Relaxed structures: F-43m CuBr(100) on Cmcm Sr3Sn2O7(100)

2 cells of CuBr(100) on 1 of Sr3Sn2O7(100), with [001] along [001]; the film is strained by +3.0% and +1.5% in the plane and −3.7% along its normal. The learned potential PET-MAD placed the film on the substrate, for up to three pairs of terminations. DFT then relaxed up to 6 Å on each side of the interface, with the rest of the substrate held and the rest of the film rigid, and the same atoms of each slab alone.

The interface (16 Br, 16 Cu, 28 O, 8 Sn and 12 Sr atoms), relaxed in r2SCAN+rVV10:
80
Lattice="5.7091 0 0 0 5.7909 0 0 0 53.76" pbc="T T F"
O 1.438 1.78 6.743
O 4.27 4.007 6.743
Sr 4.271 1.554 6.963
Sr 1.43 4.234 6.965
O 5.701 0.005 8.487
O 2.845 5.782 8.501
Sn 1.426 1.437 8.742
Sn 4.282 4.35 8.742
O 0.005 2.9 9.052
O 2.86 2.887 9.059
O 1.421 1.052 10.761
Sr 4.281 1.466 10.772
Sr 1.431 4.325 10.77
O 4.282 4.738 10.761
O 0 2.896 12.482
O 2.854 2.896 12.482
Sn 1.427 1.442 12.778
Sn 4.282 4.349 12.778
O 0 0 13.02
O 2.854 0 13.02
Sr 4.282 1.51 14.593
Sr 1.427 4.281 14.593
O 1.427 1.758 14.804
O 4.282 4.033 14.804
O 4.282 1.137 16.976
O 1.427 4.654 16.976
Sr 1.427 1.386 17.187
Sr 4.282 4.405 17.187
O 0 2.896 18.76
O 2.854 2.896 18.76
Sn 4.282 1.453 19.002
Sn 1.427 4.338 19.002
O 0 0 19.298
O 2.854 0 19.298
Sr 1.488 1.437 21.008
O 4.206 1.824 21.037
O 1.374 3.955 21.011
Sr 4.337 4.36 21.02
O 0.176 0.197 22.753
O 3 5.585 22.791
Sn 1.379 4.335 23.02
Sn 4.233 1.47 23.055
O 2.576 2.694 23.293
O 5.444 3.157 23.263
Sr 1.204 1.355 24.913
Sr 4.1 4.467 24.921
O 4.368 1.136 25.009
O 1.455 4.708 25.098
Cu 1.336 3.898 26.756
Br 4.746 4.927 27.914
Br 1.673 1.957 27.996
Cu 2.958 3.751 28.933
Cu 0.061 0.692 29.472
Br 4.4 2.261 30.599
Br 1.677 5.041 30.607
Cu 3.093 0.728 31.948
Cu 0.213 3.602 31.94
Br 1.635 2.162 33.304
Br 4.49 5.057 33.304
Cu 0.208 0.714 34.657
Cu 3.062 3.609 34.657
Br 4.49 2.162 36.011
Br 1.635 5.057 36.011
Cu 3.062 0.714 37.364
Cu 0.208 3.609 37.364
Br 1.635 2.162 38.718
Br 4.49 5.057 38.718
Cu 0.208 0.714 40.071
Cu 3.062 3.609 40.071
Br 4.49 2.162 41.425
Br 1.635 5.057 41.425
Cu 3.062 0.714 42.778
Cu 0.208 3.609 42.778
Br 1.589 2.124 44.114
Br 4.456 5.017 44.115
Cu 5.641 0.683 45.64
Cu 3.04 3.352 45.603
Cu 3.242 0.928 46.567
Br 1.669 5.089 46.777
Br 4.823 2.504 47.007

The strained slab of F-43m CuBr(100) alone (16 Br and 16 Cu atoms), relaxed in r2SCAN+rVV10:
32
Lattice="5.7091 0 0 0 5.7909 0 0 0 33.6" pbc="T T F"
Br 4.135 5.381 7.144
Br 1.577 2.186 7.388
Cu 5.708 3.814 7.593
Cu 0.213 0.442 8.565
Cu 3.305 3.576 8.556
Br 4.505 2.086 10.037
Br 1.671 4.999 10.042
Cu 3.023 0.712 11.404
Cu 0.164 3.605 11.362
Br 1.607 2.153 12.742
Br 4.461 5.048 12.742
Cu 0.179 0.705 14.096
Cu 3.034 3.601 14.096
Br 4.461 2.153 15.449
Br 1.607 5.048 15.449
Cu 3.034 0.705 16.803
Cu 0.179 3.601 16.803
Br 1.607 2.153 18.156
Br 4.461 5.048 18.156
Cu 0.179 0.705 19.51
Cu 3.034 3.601 19.51
Br 4.461 2.153 20.863
Br 1.607 5.048 20.863
Cu 3.034 0.705 22.217
Cu 0.179 3.601 22.217
Br 1.561 2.115 23.552
Br 4.427 5.008 23.553
Cu 3.011 3.344 25.041
Cu 5.613 0.674 25.078
Cu 3.214 0.92 26.005
Br 1.64 5.081 26.216
Br 4.795 2.496 26.445

The interface (16 Br, 16 Cu, 28 O, 8 Sn and 12 Sr atoms), relaxed in r2SCAN+rVV10:
80
Lattice="5.7091 0 0 0 5.7909 0 0 0 56" pbc="T T F"
O 1.438 1.78 6.523
O 4.27 4.007 6.523
Sr 4.271 1.554 6.743
Sr 1.43 4.234 6.745
O 5.701 0.005 8.267
O 2.845 5.782 8.28
Sn 1.426 1.437 8.521
Sn 4.282 4.35 8.522
O 0.005 2.9 8.832
O 2.86 2.887 8.839
O 1.421 1.052 10.541
O 4.282 4.738 10.541
Sr 4.281 1.466 10.552
Sr 1.431 4.325 10.55
O 0 2.896 12.262
O 2.854 2.896 12.262
Sn 1.427 1.442 12.557
Sn 4.282 4.349 12.557
O 0 0 12.8
O 2.854 0 12.8
Sr 4.282 1.51 14.372
Sr 1.427 4.281 14.372
O 1.427 1.758 14.584
O 4.282 4.033 14.584
O 4.282 1.137 16.756
O 1.427 4.654 16.756
Sr 1.427 1.386 16.967
Sr 4.282 4.405 16.967
O 0 2.896 18.54
O 2.854 2.896 18.54
Sn 4.282 1.453 18.782
Sn 1.427 4.338 18.782
O 0 0 19.078
O 2.854 0 19.078
Sr 1.486 1.442 20.787
O 4.217 1.826 20.804
O 1.352 3.969 20.803
Sr 4.341 4.351 20.785
O 3.027 5.576 22.54
O 0.175 0.226 22.555
Sn 4.227 1.464 22.828
Sn 1.372 4.338 22.824
O 2.563 2.657 23.035
O 5.421 3.145 23.049
Sr 4.055 4.464 24.648
Sr 1.216 1.345 24.655
O 4.325 1.132 24.83
O 1.499 4.673 24.826
Br 0.04 3.2 27.314
Cu 5.136 1.951 29.151
Cu 1.093 3.816 29.292
Br 5.684 0.005 30.323
Br 3.09 3.078 30.281
Cu 1.169 1.931 31.18
Cu 4.103 4.64 31.899
Br 2.673 0.397 32.951
Br 5.686 3.137 32.974
Cu 4.21 1.737 34.308
Cu 1.355 4.632 34.308
Br 5.637 0.289 35.661
Br 2.783 3.185 35.661
Cu 1.355 1.737 37.015
Cu 4.21 4.632 37.015
Br 2.783 0.289 38.368
Br 5.637 3.185 38.368
Cu 4.21 1.737 39.722
Cu 1.355 4.632 39.722
Br 5.637 0.289 41.075
Br 2.783 3.185 41.075
Cu 1.355 1.737 42.429
Cu 4.21 4.632 42.429
Br 2.783 0.289 43.782
Br 5.637 3.185 43.782
Cu 4.196 1.734 45.164
Cu 1.368 4.634 45.163
Br 5.641 0.293 46.486
Br 2.786 3.189 46.506
Cu 1.892 1.21 47.583
Cu 3.679 5.174 47.58
Br 2.777 0.287 49.502

The strained slab of F-43m CuBr(100) alone (16 Br and 16 Cu atoms), relaxed in r2SCAN+rVV10:
32
Lattice="5.7091 0 0 0 5.7909 0 0 0 35.84" pbc="T T F"
Br 5.457 3.339 6.862
Cu 5.106 1.946 8.659
Cu 1.092 3.766 8.687
Br 5.679 0.02 9.818
Br 3.028 3.111 9.801
Cu 1.161 1.91 10.689
Cu 4.08 4.685 11.39
Br 2.646 0.42 12.458
Br 5.654 3.161 12.453
Cu 4.183 1.759 13.784
Cu 1.328 4.654 13.784
Br 5.61 0.311 15.137
Br 2.755 3.206 15.137
Cu 1.328 1.759 16.491
Cu 4.183 4.654 16.491
Br 2.755 0.311 17.844
Br 5.61 3.206 17.844
Cu 4.183 1.759 19.198
Cu 1.328 4.654 19.198
Br 5.61 0.311 20.551
Br 2.755 3.206 20.551
Cu 1.328 1.759 21.905
Cu 4.183 4.654 21.905
Br 2.755 0.311 23.258
Br 5.61 3.206 23.258
Cu 4.168 1.756 24.64
Cu 1.341 4.656 24.639
Br 5.613 0.315 25.962
Br 2.759 3.211 25.982
Cu 1.864 1.232 27.059
Cu 3.652 5.196 27.056
Br 2.75 0.309 28.978
